Relaxed crystal structures

FeCrO3(PO4) (P1), relaxed in r2SCAN+U:
{"group": "P1", "cell": {"a": 5.2, "b": 5.358, "c": 4.673, "alpha": 96.75, "beta": 101.03, "gamma": 98.12}, "sites": [["Fe", "1a", 0.66, 0.34, 0], ["P", "1a", 0.2335, 0.2058, 0.3958], ["Cr", "1a", 0.8463, 0.8013, 0.5771], ["O", "1a", -0.0143, 0.3034, 0.2606], ["O", "1a", 0.4086, 0.1486, 0.1789], ["O", "1a", 0.3817, 0.3813, 0.6756], ["O", "1a", 0.144, 0.9341, 0.4911], ["O", "1a", 0.7216, 1.0284, 0.7271], ["O", "1a", 0.8985, 0.5992, 0.8011], ["O", "1a", 0.6467, 0.6642, 0.2691]]}

FeCrO3(PO4) (P1), relaxed in r2SCANh:
{"group": "P1", "cell": {"a": 5.18, "b": 5.344, "c": 4.655, "alpha": 96.73, "beta": 101.14, "gamma": 98.11}, "sites": [["Fe", "1a", 0.66, 0.34, 0], ["P", "1a", 0.2337, 0.2048, 0.3946], ["Cr", "1a", 0.8456, 0.8011, 0.576], ["O", "1a", 0.986, 0.3035, 0.2584], ["O", "1a", 0.4097, 0.1497, 0.1779], ["O", "1a", 0.383, 0.3797, 0.6749], ["O", "1a", 0.1431, 0.9336, 0.4883], ["O", "1a", 0.7224, 0.0275, 0.7258], ["O", "1a", 0.8988, 0.601, 0.8006], ["O", "1a", 0.6465, 0.6635, 0.2689]]}

FeCrO3(PO4) (P21), relaxed in r2SCAN+U:
{"group": "P2_1", "cell": {"a": 4.925, "b": 7.998, "c": 7.427, "beta": 106.32}, "sites": [["Fe", "2a", 0.2282, 0.25, 0.265], ["P", "2a", 0.7823, 0.4848, 0.3924], ["Cr", "2a", 0.4036, 0.5663, 0.0053], ["O", "2a", 0.6061, 0.6108, 0.2347], ["O", "2a", 0.6016, 0.3304, 0.3922], ["O", "2a", 0.0529, 0.4425, 0.3427], ["O", "2a", 0.8457, 0.583, 0.5734], ["O", "2a", 0.282, 0.3826, 0.0227], ["O", "2a", 0.6024, 0.5614, 0.8654], ["O", "2a", 0.1499, 0.6998, 0.9343]]}
